Relaxed crystal structures

CoTi5Se10 (P-1), relaxed in r2SCAN:
{"group": "P-1", "cell": {"a": 6.191, "b": 7.011, "c": 8.635, "alpha": 106.59, "beta": 110.89, "gamma": 90.13}, "sites": [["Co", "1a", 0, 0, 0], ["Ti", "1e", 0.5, 0.5, 0], ["Ti", "2i", 0.0912, 0.7054, 0.1999], ["Ti", "2i", 0.3109, 0.1012, 0.6011], ["Se", "2i", 0.0181, 0.9443, 0.6984], ["Se", "2i", 0.1866, 0.4483, 0.7006], ["Se", "2i", 0.2182, 0.3501, 0.1048], ["Se", "2i", 0.3816, 0.8522, 0.0966], ["Se", "2i", 0.4132, 0.7482, 0.4986]]}

Co3GeSe5 (P2/m), relaxed in r2SCAN:
{"group": "P2/m", "cell": {"a": 5.769, "b": 3.595, "c": 14.479, "beta": 90.6}, "sites": [["Co", "1a", 0, 0, 0], ["Co", "1h", 0.5, 0.5, 0.5], ["Co", "2m", 0.0086, 0, 0.664], ["Co", "2n", 0.4968, 0.5, 0.1655], ["Ge", "2m", 0.361, 0, 0.2613], ["Se", "2m", 0.3743, 0, 0.9303], ["Se", "2m", 0.382, 0, 0.5976], ["Se", "2n", 0.1299, 0.5, 0.1003], ["Se", "2n", 0.1289, 0.5, 0.4275], ["Se", "2n", 0.1408, 0.5, 0.7614]]}

Cr2TiSe4 (Cm), relaxed in r2SCAN:
{"group": "Cm", "cell": {"a": 13.449, "b": 3.663, "c": 6.422, "beta": 115.98}, "sites": [["Cr", "2a", 0, 0, 0], ["Cr", "2a", 0.261, 0, 0.2806], ["Ti", "2a", 0.5205, 0, 0.5729], ["Se", "2a", 0.1421, 0, 0.8299], ["Se", "2a", 0.3806, 0, 0.7324], ["Se", "2a", 0.6259, 0, 0.2989], ["Se", "2a", 0.8962, 0, 0.2564]]}

Ti6MoCo5 (P4/mmm), relaxed in r2SCAN:
{"group": "P4/mmm", "cell": {"a": 3.02, "c": 18.101}, "sites": [["Mo", "1a", 0, 0, 0], ["Co", "1b", 0, 0, 0.5], ["Co", "2g", 0, 0, 0.1739], ["Co", "2g", 0, 0, 0.3362], ["Ti", "2h", 0.5, 0.5, 0.0885], ["Ti", "2h", 0.5, 0.5, 0.2537], ["Ti", "2h", 0.5, 0.5, 0.4179]]}
